Relaxed structures from a DFT study of these cases:
- an O vacancy with 2 N in place of 2 O beside it near the interface of amorphous SiO2 on amorphous InGaZnO4 (model 2)
- an O vacancy near the interface of amorphous SiO2 on amorphous InGaZnO4 (model 2)

They can include metastable forms and reference structures, such as a clean host or a free molecule. Learned potentials proposed many of the starting structures, and made any amorphous part.

A periodic cell (Ga20In20N2O147Si35Zn20, charge +2, net moment 2 μB), relaxed in r2SCAN:
244
Lattice="11 0 0 0 11 0 0 0 26.7144" pbc="T T T"
O 4.702 3.107 0.014
O 1.224 6.989 0.054
In 0.102 9.168 0.055
O 6.874 1.319 0.244
O 3.536 9.037 0.165
Zn 8.894 0.855 0.384
Zn 10.499 3.277 0.469
O 7.204 3.829 0.621
O 6.598 6.792 0.704
O 6.495 9.351 0.847
Zn 5.691 0.086 0.972
N 9.441 10.085 1.121
Ga 2.562 10.52 1.204
Zn 2.768 7.632 1.333
Zn 0.207 6.044 1.541
Zn 2.248 2.72 1.59
O 9.354 2.259 1.745
O 0.734 4.086 1.791
N 9.275 6.016 1.842
O 3.916 6.192 1.771
O 1.41 9.145 1.798
O 4.178 10.947 1.988
O 1.655 0.95 2.127
In 7.961 9.338 2.433
Zn 10.734 1.092 2.577
In 5.723 6.654 2.597
O 9.842 10.394 2.619
In 7.866 3.405 2.716
O 1.319 6.768 3.003
O 3.069 3.407 3.153
O 6.371 2.219 3.463
In 2.907 5.461 3.463
O 7.367 7.726 3.536
O 6.889 5.157 3.589
O 3.424 8.691 3.607
O 6.548 10.459 3.573
Ga 8.724 6.163 3.731
Ga 1.498 8.543 3.672
Ga 4.622 10.123 3.705
In 0.352 3.768 3.863
Zn 4.55 2.518 3.951
O 9.332 4.23 4.139
Zn 1.982 0.812 4.206
O 0.302 1.778 4.362
O 3.898 0.661 4.515
O 4.548 6.357 4.489
Ga 7.002 0.94 4.627
O 0.875 10.065 4.629
O 9.755 7.053 4.921
O 8.699 1.415 5.122
Zn 10.138 0.124 5.208
O 1.632 4.795 5.245
Ga 5.867 5.167 5.28
Zn 6.936 8.572 5.402
O 1.822 7.833 5.547
Ga 3.782 7.844 5.534
O 5.049 9.273 5.531
O 4.613 3.747 5.58
O 8.38 9.74 6.095
In 0.241 6.425 6.212
O 6.624 6.733 6.203
O 6.211 1.024 6.327
In 9.181 3.181 6.263
Ga 2.854 3.715 6.252
O 7.211 4.2 6.269
O 2.535 1.869 6.434
Ga 1.16 9.514 6.485
In 4.215 0.289 6.584
O 0.054 0.018 6.946
O 9.652 5.151 7.093
O 3.962 6.857 7.111
Ga 7.927 5.805 7.167
O 2.792 9.876 7.248
Zn 6.268 2.827 7.297
Zn 7.786 0.321 7.421
O 10.979 3.001 7.369
Ga 0.984 1.495 7.471
O 10.966 8.398 7.49
Ga 9.154 8.9 7.554
O 8.143 2.213 8.002
O 2.91 4.215 7.995
Zn 5.66 7.096 8.059
O 1.041 6.119 8.241
O 8.448 7.346 8.191
Ga 2.93 6.069 8.415
O 4.482 0.639 8.642
Zn 10.982 4.487 8.665
O 8.392 10.075 8.818
Zn 3.377 2.546 8.905
O 6.969 5.545 8.88
O 5.553 8.765 8.939
O 5.504 3.084 9.008
O 1.73 1.45 9.144
In 3.664 9.679 9.176
Ga 0.651 7.853 9.294
O 2.568 7.779 9.584
Ga 8.594 2.655 9.757
O 4.29 5.931 9.752
Ga 8.693 6.231 9.756
Ga 5.648 4.667 9.924
O 9.974 1.503 10.103
O 9.365 4.408 10.054
O 0.467 9.587 10.09
Zn 9.801 10.57 10.11
O 10.323 7.063 10.273
In 6.993 8.982 10.392
In 5.286 1.38 10.495
Ga 0.68 1.986 10.533
O 3.766 2.776 10.838
O 0.982 3.823 10.803
O 7.372 2.136 11.073
O 7.861 7.136 11.134
O 3.511 10.573 11.059
Ga 3.711 7.103 11.184
O 6.079 10.654 11.347
O 8.701 9.748 11.579
Ga 2.668 3.916 11.673
O 5.98 4.761 11.713
In 1.588 10.122 11.748
Zn 10.536 4.698 11.9
O 5.325 7.915 11.867
O 0.913 1.108 12.107
O 3.008 5.671 12.209
In 9.664 7.95 12.256
O 2.72 8.261 12.323
In 7.594 0.388 12.529
Zn 6.974 3.401 12.65
In 6.702 6.425 12.777
In 4.38 9.659 12.818
O 10.776 6.301 12.861
Zn 1.449 7.062 13.213
O 0.319 9.06 13.305
O 2.536 3.422 13.428
O 6.165 1.883 13.474
O 8.092 4.765 13.513
O 10.329 3.486 13.584
O 9.035 0.763 13.84
O 8.168 7.59 13.816
O 2.455 10.492 13.806
In 0.9 2.101 13.91
O 5.667 10.514 14.174
In 3.451 5.06 14.271
O 5.266 6.21 14.387
Si 1.148 9.852 14.494
Si 9.178 4.122 14.569
Si 5.615 1.03 14.76
O 0.179 0.066 15.007
O 2.168 6.496 15.082
Si 9.535 10.998 15.145
O 4.139 1.523 15.219
O 8.938 9.522 15.304
O 8.301 3.041 15.402
Si 8.168 8.116 15.351
O 4.029 8.229 15.607
O 1.619 2.46 15.741
Si 5.294 7.215 15.699
O 9.85 5.029 15.75
O 6.601 8.12 15.787
O 1.444 8.91 15.762
O 6.599 1.193 16.044
Si 3.144 2.388 16.141
Si 2.526 7.757 16.063
O 3.862 3.958 16.15
O 9.193 0.803 16.491
Si 7.998 1.885 16.484
O 8.898 7.264 16.493
O 5.07 6.196 16.938
Si 9.386 5.848 17.077
Si 4.632 4.721 17.423
O 2.55 7.494 17.64
O 3.15 1.903 17.669
O 5.901 3.872 17.858
O 8.191 5.104 17.881
O 8.003 2.454 17.989
O 10.538 6.145 18.172
O 0.73 0.719 18.426
Si 7.391 3.847 18.5
O 3.605 4.798 18.641
Si 2.002 1.715 18.787
Si 2.568 7.873 19.215
O 1.369 3.125 19.262
O 9.857 9.711 19.298
O 2.975 9.409 19.489
Si 10.84 10.997 19.588
Si 10.842 6.497 19.73
O 1.123 7.472 19.796
O 2.88 1.039 19.974
O 3.643 6.992 20.024
O 7.363 3.848 20.111
Si 3.764 5.397 20.147
O 9.893 1.07 20.38
O 0.092 5.087 20.512
O 9.683 7.363 20.482
Si 2.546 10.568 20.544
Si 9.283 8.924 20.642
Si 1.23 3.936 20.652
O 5.207 5.138 20.746
O 0.948 10.478 20.669
O 2.618 4.69 21.03
O 7.692 8.97 21.025
Si 6.496 4.42 21.35
Si 9.375 0.518 21.82
O 0.967 2.822 21.805
O 9.809 9.911 21.883
O 7.756 0.462 21.966
O 3.192 10.46 21.997
O 7.351 5.517 22.149
O 5.974 3.237 22.325
Si 7.233 9.933 22.274
O 5.642 9.805 22.378
O 10.026 1.443 22.973
Si 4.397 10.58 23.033
Si 0.446 2.188 23.177
O 4.889 1.075 23.393
O 9.563 4.877 23.376
Si 8.229 5.818 23.456
O 8.864 7.317 23.452
Si 5.348 2.592 23.641
O 7.818 9.632 23.78
O 1.378 1.142 24.032
O 3.984 3.337 24.2
O 0.433 3.381 24.271
O 0.841 5.942 24.376
O 3.869 9.905 24.404
Si 10.704 4.789 24.484
Si 8.846 8.58 24.454
O 6.449 2.733 24.843
O 7.418 5.543 24.805
O 3.021 7.377 24.881
O 10.284 9.103 24.918
O 5.497 8.146 25.363
Si 3.945 8.628 25.369
Si 1.975 6.298 25.465
Si 1.191 1.196 25.646
Si 3.453 3.48 25.708
O 2.749 4.919 25.937
O 8.126 8.085 25.877
O 10.112 4.779 26.017
O 10.723 1.584 26.229
O 2.321 2.346 26.234
O 1.589 10.761 26.296
Si 6.313 2.787 26.454
Si 6.619 8.13 26.499
In 8.203 5.596 26.669

A periodic cell (Ga20In20N2O147Si35Zn20), relaxed in r2SCAN:
244
Lattice="11 0 0 0 11 0 0 0 26.7144" pbc="T T T"
In 8.288 5.576 0.045
In 0.005 9.222 0.033
O 6.893 1.313 0.122
O 1.203 6.917 0.059
O 3.55 9.024 0.161
Zn 8.922 0.929 0.325
Zn 10.612 3.295 0.535
O 7.175 3.828 0.579
O 6.633 6.798 0.687
Zn 5.714 0.052 0.806
O 6.599 9.374 0.867
Ga 2.519 10.492 1.124
N 9.651 10.32 1.163
Zn 2.71 7.569 1.288
Zn 0.145 5.968 1.621
O 9.438 2.316 1.738
Zn 2.322 2.561 1.69
O 3.983 6.243 1.735
O 4.164 0.053 1.803
O 1.425 9.1 1.768
O 0.933 4.029 1.868
N 9.261 5.602 1.928
O 1.583 0.842 2.085
In 8.157 9.542 2.43
Zn 10.503 0.673 2.474
In 5.778 6.711 2.589
In 8.017 3.577 2.663
O 1.417 6.746 2.933
O 3.409 3.347 3.004
In 2.945 5.327 3.329
O 7.469 7.811 3.42
O 6.636 2.217 3.472
Ga 4.552 10.274 3.484
O 6.897 5.227 3.643
Ga 8.745 6.251 3.65
Ga 1.513 8.506 3.643
O 8.86 0.05 3.68
O 3.465 8.787 3.674
O 6.374 10.324 3.693
In 0.204 3.652 3.809
Zn 4.805 2.487 3.98
Zn 1.927 0.778 4.153
O 0.233 1.673 4.228
O 9.324 4.191 4.401
O 4.524 6.368 4.431
O 3.85 0.683 4.454
Ga 7.324 0.865 4.542
O 0.889 10.02 4.568
O 9.91 7.076 4.763
O 1.62 4.695 5.094
Zn 10.079 0.237 5.2
Zn 6.915 8.749 5.168
Ga 5.856 5.236 5.296
Ga 3.72 7.824 5.444
O 4.616 3.776 5.539
O 1.787 7.809 5.526
O 8.659 1.502 5.754
O 5.035 9.136 5.895
O 6.181 1.061 6.232
Ga 2.849 3.696 6.162
In 0.209 6.421 6.197
O 6.662 6.845 6.164
O 8.279 9.703 6.153
O 2.497 1.872 6.373
In 9.116 3.387 6.442
O 7.106 4.325 6.408
Ga 1.099 9.54 6.43
In 4.267 0.22 6.506
O 0.047 0.062 6.905
O 3.957 6.816 7.031
O 2.709 9.934 7.231
Zn 7.901 0.501 7.348
Zn 6.224 2.794 7.277
O 9.574 5.368 7.265
Ga 7.763 5.905 7.341
Ga 0.959 1.558 7.421
O 10.981 3.109 7.43
Zn 5.56 7.856 7.476
O 10.895 8.42 7.477
Ga 9.069 8.927 7.583
O 2.869 4.212 7.913
O 8.072 2.382 8.171
O 1.089 6.17 8.207
Ga 2.994 6.053 8.365
O 8.231 7.502 8.394
O 4.445 0.68 8.588
Zn 0.069 4.554 8.745
O 8.405 10.211 8.813
Zn 3.368 2.574 8.864
O 5.428 3.131 8.999
O 5.437 8.82 9.049
O 1.705 1.477 9.107
O 7.205 5.332 9.076
Ga 0.678 7.893 9.244
In 3.551 9.784 9.157
O 2.592 7.824 9.56
O 4.196 5.834 9.806
Ga 8.747 6.227 9.824
Ga 8.62 2.767 9.853
Ga 5.673 4.715 9.915
O 0.52 9.641 10.056
Zn 9.854 10.634 10.059
O 9.98 1.569 10.193
O 9.502 4.442 10.204
O 10.362 7.119 10.26
In 7.073 8.991 10.278
In 5.304 1.394 10.42
Ga 0.718 2.035 10.524
O 3.717 2.694 10.847
O 1.058 3.866 10.816
O 7.366 2.195 11.121
Ga 3.72 7.137 11.132
O 3.512 10.644 11.057
O 7.908 7.169 11.193
O 6.118 10.666 11.303
O 8.752 9.778 11.542
Ga 2.756 3.963 11.652
O 5.918 4.787 11.752
In 1.598 10.158 11.754
Zn 10.591 4.716 11.933
O 5.329 7.906 11.863
O 0.935 1.145 12.104
O 3.004 5.73 12.232
In 9.681 7.985 12.264
O 2.735 8.311 12.29
In 7.65 0.433 12.447
Zn 6.919 3.429 12.678
In 4.437 9.691 12.731
In 6.705 6.457 12.772
O 10.799 6.337 12.877
Zn 1.489 7.085 13.166
O 0.331 9.095 13.312
O 2.6 3.458 13.422
O 6.206 1.863 13.494
O 10.346 3.49 13.606
O 8.08 4.764 13.55
O 8.183 7.603 13.848
O 2.466 10.531 13.809
O 9.007 0.73 13.866
In 0.963 2.136 13.891
O 5.638 10.492 14.187
In 3.488 5.11 14.255
O 5.296 6.254 14.418
Si 1.168 9.885 14.495
Si 9.179 4.113 14.579
Si 5.634 1.007 14.755
O 0.194 0.093 15.017
O 2.192 6.53 15.076
O 4.171 1.547 15.214
Si 9.554 10.991 15.159
O 8.313 3.033 15.429
Si 8.19 8.12 15.379
O 9.008 9.499 15.364
O 1.653 2.499 15.734
Si 5.32 7.255 15.727
O 4.049 8.257 15.662
O 9.86 5.018 15.763
O 6.624 8.166 15.826
O 1.466 8.943 15.77
O 6.61 1.158 16.055
Si 3.181 2.421 16.123
O 3.899 3.99 16.145
Si 2.537 7.781 16.064
O 9.207 0.794 16.509
Si 8.002 1.862 16.491
O 8.877 7.237 16.529
O 5.115 6.224 16.966
Si 9.405 5.831 17.091
Si 4.667 4.744 17.419
O 3.186 1.919 17.649
O 2.534 7.488 17.641
O 5.929 3.884 17.854
O 8.245 5.069 17.929
O 7.994 2.421 18.004
O 10.575 6.147 18.165
O 0.76 0.728 18.401
Si 7.408 3.823 18.517
O 3.637 4.809 18.636
Si 2.032 1.727 18.757
O 1.402 3.143 19.219
Si 2.577 7.876 19.209
O 9.897 9.704 19.267
O 2.986 9.415 19.465
Si 10.865 0.003 19.56
Si 10.864 6.495 19.726
O 1.141 7.475 19.813
O 2.909 1.047 19.944
O 3.659 7.003 20.017
O 7.359 3.817 20.126
Si 3.789 5.407 20.142
O 9.9 1.07 20.333
O 0.116 5.08 20.498
O 9.696 7.364 20.459
Si 2.572 10.58 20.522
Si 1.257 3.929 20.627
Si 9.306 8.929 20.615
O 0.974 10.5 20.648
O 5.237 5.166 20.738
O 2.64 4.69 21.013
O 7.715 8.982 20.99
Si 6.479 4.377 21.366
O 0.999 2.777 21.734
Si 9.39 0.53 21.785
O 9.836 9.925 21.841
O 7.772 0.465 21.927
O 3.232 10.46 21.962
O 7.332 5.417 22.225
O 5.876 3.17 22.256
Si 7.263 9.933 22.259
O 5.672 9.792 22.365
O 10.041 1.467 22.92
Si 4.415 10.542 23.034
Si 0.48 2.183 23.134
O 4.897 1.027 23.433
O 9.603 4.886 23.37
O 8.803 7.31 23.393
Si 8.247 5.785 23.498
Si 5.311 2.569 23.627
O 7.877 9.647 23.747
O 1.389 1.121 23.979
O 3.939 3.3 24.169
O 0.517 3.405 24.176
O 0.886 5.945 24.342
Si 8.877 8.555 24.421
O 3.857 9.822 24.361
Si 10.758 4.783 24.472
O 6.441 2.783 24.777
O 10.356 8.996 24.826
O 7.504 5.538 24.879
O 3.084 7.307 24.927
O 5.556 8.197 25.384
Si 3.979 8.588 25.384
Si 1.982 6.26 25.485
Si 1.186 1.184 25.603
Si 3.435 3.429 25.697
O 2.735 4.864 25.935
O 8.177 8.115 25.858
O 10.196 4.736 25.997
O 10.734 1.647 26.13
O 2.335 2.281 26.206
O 1.561 10.727 26.216
Si 6.321 2.797 26.402
Si 6.689 8.146 26.521
O 4.705 3.059 26.673

A periodic cell (Ga20In20N2O147Si35Zn20, charge +1, net moment 1 μB), relaxed in r2SCAN:
244
Lattice="11 0 0 0 11 0 0 0 26.7144" pbc="T T T"
In 8.264 5.559 0.026
O 1.16 6.95 0.04
O 6.866 1.291 0.139
O 3.473 9.007 0.173
Zn 8.929 0.91 0.324
Zn 10.595 3.298 0.532
O 7.159 3.806 0.575
O 6.636 6.794 0.693
Zn 5.64 0.046 0.773
O 6.517 9.357 0.875
N 9.408 10.068 0.861
Ga 2.445 10.495 1.179
Zn 2.701 7.557 1.317
Zn 0.123 5.953 1.649
O 9.412 2.266 1.713
Zn 2.284 2.546 1.707
O 3.98 6.213 1.718
O 4.108 0.049 1.813
O 1.324 9.109 1.786
O 0.896 4.014 1.887
N 9.237 5.576 1.914
O 1.491 0.845 2.146
In 8.064 9.496 2.425
In 8.007 3.574 2.638
In 5.772 6.677 2.582
Zn 10.547 0.93 2.678
O 1.443 6.744 2.898
O 3.377 3.317 3.022
In 2.965 5.314 3.33
O 7.459 7.776 3.438
O 8.993 0.008 3.511
O 6.641 2.203 3.453
Ga 4.556 10.261 3.487
O 6.89 5.201 3.634
O 3.453 8.781 3.648
Ga 8.748 6.213 3.65
Ga 1.485 8.501 3.662
O 6.408 10.344 3.674
In 0.238 3.733 3.875
Zn 4.804 2.47 3.972
Zn 1.935 0.84 4.326
O 0.25 1.765 4.363
O 9.305 4.171 4.376
O 4.534 6.357 4.421
O 3.884 0.664 4.474
Ga 7.321 0.861 4.52
O 0.88 10.032 4.594
O 9.984 7.033 4.691
O 1.661 4.736 5.113
Zn 10.018 0.01 5.233
Zn 6.948 8.681 5.206
Ga 5.86 5.208 5.29
Ga 3.725 7.811 5.433
O 4.621 3.755 5.526
O 1.792 7.806 5.51
O 8.685 1.415 5.686
O 5.069 9.109 5.853
O 8.411 9.644 6.054
O 6.217 1.034 6.231
Ga 2.86 3.678 6.164
In 0.21 6.423 6.22
O 6.666 6.807 6.163
O 2.471 1.849 6.319
In 9.128 3.332 6.405
O 7.119 4.284 6.381
In 4.319 0.173 6.521
Ga 1.123 9.523 6.457
O 0.05 0.026 6.927
O 3.95 6.795 7.013
O 9.582 5.334 7.214
O 2.75 9.896 7.217
Zn 6.231 2.78 7.285
Ga 7.78 5.859 7.329
Zn 7.916 0.497 7.353
Ga 0.945 1.544 7.406
O 10.984 3.1 7.4
Zn 5.556 7.799 7.487
O 10.914 8.386 7.47
Ga 9.086 8.898 7.578
O 2.886 4.186 7.909
O 8.096 2.364 8.133
O 1.092 6.138 8.212
Ga 2.996 6.034 8.364
O 8.239 7.469 8.359
O 4.446 0.669 8.584
Zn 0.071 4.521 8.751
O 8.399 10.19 8.763
Zn 3.372 2.554 8.871
O 5.438 3.11 8.998
O 5.448 8.832 9.009
O 1.708 1.466 9.082
O 7.208 5.305 9.056
In 3.551 9.769 9.168
Ga 0.683 7.868 9.257
O 2.596 7.803 9.549
Ga 8.621 2.742 9.838
O 4.215 5.833 9.786
Ga 8.741 6.207 9.819
Ga 5.677 4.697 9.912
O 0.517 9.624 10.038
Zn 9.837 10.606 10.045
O 9.985 1.541 10.141
O 9.5 4.419 10.183
O 10.349 7.106 10.248
In 7.036 8.959 10.304
In 5.302 1.383 10.432
Ga 0.717 2.007 10.508
O 3.717 2.683 10.841
O 1.049 3.842 10.791
O 7.37 2.17 11.105
Ga 3.719 7.112 11.133
O 3.498 10.629 11.058
O 7.895 7.141 11.182
O 6.102 10.649 11.295
O 8.732 9.754 11.515
Ga 2.739 3.939 11.65
O 5.923 4.766 11.741
O 5.33 7.901 11.84
In 1.581 10.137 11.751
Zn 10.583 4.686 11.931
O 0.92 1.125 12.091
O 3.005 5.704 12.22
In 9.668 7.964 12.262
O 2.728 8.286 12.281
In 7.625 0.402 12.457
Zn 6.925 3.408 12.673
In 4.41 9.669 12.744
In 6.697 6.433 12.775
O 10.793 6.316 12.857
Zn 1.481 7.063 13.169
O 0.319 9.074 13.297
O 2.57 3.439 13.414
O 6.183 1.85 13.476
O 8.075 4.751 13.539
O 10.332 3.472 13.598
O 9.003 0.707 13.849
O 8.171 7.591 13.837
O 2.453 10.502 13.801
In 0.94 2.11 13.889
O 5.639 10.48 14.167
In 3.469 5.081 14.258
O 5.274 6.238 14.4
Si 1.152 9.861 14.489
Si 9.167 4.097 14.575
Si 5.618 0.994 14.746
O 0.181 0.073 15.004
O 2.177 6.508 15.069
O 4.153 1.52 15.208
Si 9.54 10.973 15.151
O 8.295 3.013 15.413
Si 8.173 8.102 15.373
O 8.993 9.481 15.356
O 4.029 8.238 15.649
O 1.637 2.472 15.728
Si 5.301 7.235 15.716
O 9.844 4.998 15.762
O 6.604 8.146 15.808
O 1.444 8.917 15.76
O 6.597 1.144 16.041
Si 3.164 2.392 16.124
O 3.883 3.962 16.138
Si 2.52 7.76 16.061
O 9.194 0.781 16.497
Si 7.988 1.848 16.483
O 8.856 7.215 16.519
O 5.094 6.199 16.949
Si 9.382 5.811 17.09
Si 4.645 4.722 17.415
O 2.518 7.476 17.638
O 3.163 1.898 17.651
O 5.904 3.863 17.859
O 8.219 5.05 17.925
O 7.976 2.406 17.994
O 10.548 6.129 18.166
O 0.737 0.707 18.398
Si 7.386 3.803 18.516
O 3.605 4.796 18.623
Si 2.008 1.706 18.759
O 1.373 3.12 19.224
Si 2.551 7.861 19.209
O 9.862 9.693 19.262
O 2.962 9.398 19.474
Si 10.837 10.986 19.555
Si 10.836 6.481 19.726
O 1.112 7.463 19.808
O 2.88 1.028 19.952
O 3.629 6.983 20.017
O 7.337 3.788 20.128
Si 3.762 5.388 20.131
O 9.879 1.059 20.331
O 0.093 5.067 20.503
O 9.666 7.35 20.459
Si 2.539 10.56 20.527
Si 1.232 3.913 20.626
Si 9.27 8.915 20.606
O 0.94 10.479 20.647
O 5.214 5.144 20.717
O 2.62 4.667 21.009
O 7.676 8.973 20.982
Si 6.448 4.356 21.356
O 0.977 2.769 21.749
Si 9.36 0.516 21.776
O 9.796 9.909 21.838
O 7.74 0.461 21.915
O 3.183 10.442 21.979
O 7.297 5.398 22.22
Si 7.223 9.932 22.241
O 5.834 3.166 22.265
O 5.633 9.795 22.367
O 10.014 1.442 22.922
Si 4.373 10.537 23.038
Si 0.45 2.162 23.135
O 4.843 1.025 23.445
O 9.567 4.873 23.375
O 8.76 7.299 23.388
Si 8.209 5.773 23.487
Si 5.268 2.564 23.631
O 7.836 9.647 23.734
O 1.354 1.103 24
O 3.902 3.298 24.193
O 0.472 3.375 24.194
O 0.857 5.923 24.34
Si 8.833 8.554 24.398
O 3.826 9.825 24.382
Si 10.725 4.763 24.466
O 6.401 2.764 24.785
O 10.322 8.983 24.794
O 7.466 5.535 24.875
O 3.043 7.301 24.923
O 5.5 8.174 25.402
Si 3.93 8.582 25.394
Si 1.95 6.248 25.476
Si 1.149 1.172 25.616
Si 3.401 3.422 25.72
O 8.135 8.137 25.849
O 10.174 4.73 26
O 2.689 4.857 25.965
O 10.695 1.624 26.159
O 2.294 2.271 26.237
O 1.515 10.718 26.253
Si 6.29 2.774 26.407
Si 6.651 8.136 26.516
O 4.674 3.045 26.693
In 0.092 9.073 26.667

A periodic cell (Ga20In20N2O147Si35Zn20, charge +1, net moment 1 μB), relaxed in r2SCAN:
244
Lattice="11 0 0 0 11 0 0 0 26.7144" pbc="T T T"
O 1.234 6.959 0.042
In 0.009 9.254 0.035
O 6.857 1.314 0.19
O 3.565 9.045 0.167
Zn 8.879 0.901 0.338
Zn 10.556 3.272 0.492
O 7.159 3.831 0.617
O 6.657 6.782 0.678
Zn 5.681 0.008 0.815
O 6.612 9.356 0.876
Ga 2.501 10.517 1.147
N 9.639 10.32 1.186
Zn 2.749 7.602 1.3
Zn 0.233 6.033 1.547
Zn 2.231 2.597 1.645
O 9.357 2.352 1.721
O 3.987 6.231 1.729
O 4.145 0.057 1.832
O 0.799 4.078 1.835
N 9.305 5.927 1.828
O 1.418 9.11 1.771
O 1.548 0.866 2.099
Zn 10.473 0.683 2.483
In 8.151 9.515 2.455
In 5.781 6.702 2.577
In 7.844 3.398 2.72
O 1.441 6.755 2.926
O 3.266 3.345 3.019
In 2.952 5.35 3.356
O 7.485 7.752 3.419
O 6.476 2.096 3.495
Ga 4.521 10.25 3.501
O 6.878 5.167 3.593
O 8.792 0.071 3.672
Ga 8.73 6.173 3.705
Ga 1.491 8.51 3.651
O 3.441 8.766 3.672
O 6.341 10.241 3.727
In 0.213 3.66 3.823
Zn 4.656 2.45 3.996
Zn 1.874 0.791 4.192
O 0.162 1.682 4.212
O 9.266 4.231 4.216
O 4.532 6.377 4.419
O 3.805 0.644 4.481
Ga 7.244 0.796 4.593
O 0.847 10.022 4.567
O 9.942 7.042 4.723
O 1.576 4.717 5.105
Zn 10.015 0.218 5.201
Zn 6.891 8.714 5.186
Ga 5.816 5.214 5.289
O 4.542 3.788 5.5
O 1.767 7.814 5.526
Ga 3.695 7.818 5.455
O 8.612 1.529 5.728
O 5.006 9.116 5.917
O 6.637 6.82 6.139
O 8.277 9.699 6.129
Ga 2.792 3.698 6.178
In 0.196 6.425 6.215
O 6.159 1.022 6.261
O 2.426 1.872 6.322
O 7.07 4.291 6.373
Ga 1.061 9.543 6.435
In 4.241 0.185 6.531
In 9.092 3.38 6.451
O -0.001 0.065 6.893
O 3.936 6.77 7.013
O 9.532 5.348 7.178
O 2.667 9.93 7.243
Zn 6.216 2.77 7.301
Ga 7.736 5.887 7.324
Zn 7.898 0.501 7.373
Ga 0.921 1.552 7.419
O 10.964 3.118 7.412
Zn 5.529 7.818 7.489
O 10.868 8.413 7.47
Ga 9.04 8.919 7.584
O 2.827 4.202 7.926
O 8.06 2.377 8.169
O 1.054 6.155 8.21
Ga 2.965 6.054 8.375
O 8.21 7.474 8.36
O 4.408 0.677 8.594
Zn 0.106 4.512 8.79
O 8.376 10.194 8.808
Zn 3.344 2.566 8.875
O 5.399 3.122 8.997
O 5.408 8.816 9.038
O 1.678 1.475 9.093
O 7.184 5.309 9.051
Ga 0.648 7.891 9.249
In 3.519 9.775 9.172
O 2.564 7.807 9.544
O 4.186 5.839 9.795
Ga 8.717 6.217 9.816
Ga 8.598 2.756 9.864
Ga 5.653 4.707 9.912
O 0.493 9.64 10.05
Zn 9.812 10.618 10.077
O 9.962 1.555 10.167
O 9.482 4.435 10.187
O 10.323 7.121 10.247
In 7.016 8.975 10.31
In 5.271 1.389 10.438
Ga 0.697 2.015 10.524
O 3.686 2.689 10.847
O 1.03 3.859 10.784
O 7.34 2.181 11.119
Ga 3.704 7.125 11.137
O 3.479 10.639 11.063
O 7.873 7.152 11.181
O 6.079 10.661 11.304
O 8.708 9.764 11.544
Ga 2.722 3.956 11.652
O 5.904 4.778 11.74
In 1.565 10.148 11.758
Zn 10.559 4.702 11.933
O 5.311 7.91 11.857
O 0.911 1.138 12.106
O 2.986 5.718 12.226
In 9.649 7.974 12.263
O 2.709 8.298 12.277
In 7.597 0.413 12.473
Zn 6.904 3.423 12.678
In 6.681 6.444 12.775
In 4.394 9.682 12.751
O 10.778 6.329 12.857
Zn 1.463 7.079 13.171
O 0.308 9.083 13.307
O 2.55 3.455 13.417
O 6.166 1.87 13.489
O 8.063 4.763 13.537
O 10.322 3.488 13.599
O 8.993 0.732 13.848
O 8.159 7.594 13.839
O 2.446 10.509 13.807
In 0.926 2.127 13.901
O 5.631 10.497 14.17
In 3.453 5.097 14.261
O 5.264 6.244 14.405
Si 1.143 9.873 14.495
Si 9.157 4.114 14.575
Si 5.606 1.01 14.755
O 0.172 0.088 15.003
O 2.163 6.525 15.073
Si 9.529 10.989 15.145
O 4.139 1.534 15.215
O 8.977 9.499 15.341
O 8.29 3.031 15.417
Si 8.164 8.116 15.37
O 4.021 8.253 15.64
O 1.627 2.489 15.739
Si 5.292 7.249 15.714
O 9.838 5.021 15.756
O 6.596 8.158 15.809
O 1.435 8.935 15.77
O 6.588 1.16 16.048
Si 3.155 2.41 16.13
O 3.872 3.981 16.142
Si 2.513 7.777 16.062
O 9.186 0.791 16.495
Si 7.982 1.861 16.482
O 8.857 7.241 16.52
O 5.083 6.22 16.953
Si 9.385 5.835 17.086
Si 4.644 4.739 17.413
O 2.525 7.494 17.639
O 3.167 1.917 17.656
O 5.912 3.881 17.837
O 8.225 5.071 17.921
O 7.981 2.421 17.993
O 10.553 6.155 18.161
O 0.746 0.728 18.413
Si 7.39 3.821 18.502
O 3.622 4.805 18.637
Si 2.018 1.727 18.769
O 1.385 3.142 19.231
Si 2.565 7.88 19.208
O 9.882 9.713 19.282
O 2.971 9.419 19.474
Si 10.854 0.007 19.574
Si 10.848 6.502 19.721
O 1.128 7.477 19.808
O 2.895 1.051 19.959
O 3.649 7.005 20.012
O 7.336 3.806 20.111
Si 3.773 5.41 20.139
O 9.893 1.076 20.353
O 0.095 5.087 20.496
O 9.685 7.368 20.466
Si 2.559 10.581 20.532
Si 1.239 3.941 20.628
Si 9.295 8.932 20.625
O 5.215 5.16 20.745
O 0.96 10.503 20.664
O 2.622 4.702 21.015
O 7.705 8.985 21.005
Si 6.481 4.396 21.349
Si 9.383 0.532 21.801
O 0.981 2.805 21.755
O 9.822 9.924 21.86
O 7.766 0.469 21.954
O 3.219 10.461 21.976
O 7.362 5.464 22.151
O 5.919 3.215 22.301
Si 7.255 9.937 22.269
O 5.664 9.799 22.377
O 10.035 1.466 22.942
Si 4.411 10.562 23.032
Si 0.467 2.195 23.144
O 4.896 1.053 23.415
O 9.598 4.886 23.362
Si 8.248 5.8 23.445
O 8.836 7.314 23.397
Si 5.323 2.585 23.64
O 7.859 9.637 23.765
O 1.389 1.14 23.989
O 3.951 3.313 24.19
O 0.493 3.405 24.211
O 0.879 5.954 24.349
Si 8.884 8.562 24.419
O 3.874 9.863 24.384
Si 10.747 4.796 24.467
O 6.436 2.764 24.82
O 7.453 5.529 24.801
O 10.352 9.028 24.838
O 3.092 7.335 24.91
O 5.56 8.199 25.393
Si 3.987 8.612 25.384
Si 1.996 6.285 25.466
Si 1.18 1.197 25.606
Si 3.431 3.452 25.708
O 2.737 4.89 25.938
O 8.192 8.085 25.858
O 10.16 4.761 25.996
O 10.719 1.629 26.148
O 2.312 2.316 26.224
O 1.569 10.748 26.227
Si 6.293 2.788 26.436
Si 6.702 8.14 26.515
O 4.686 3.081 26.706
In 8.235 5.544 26.666
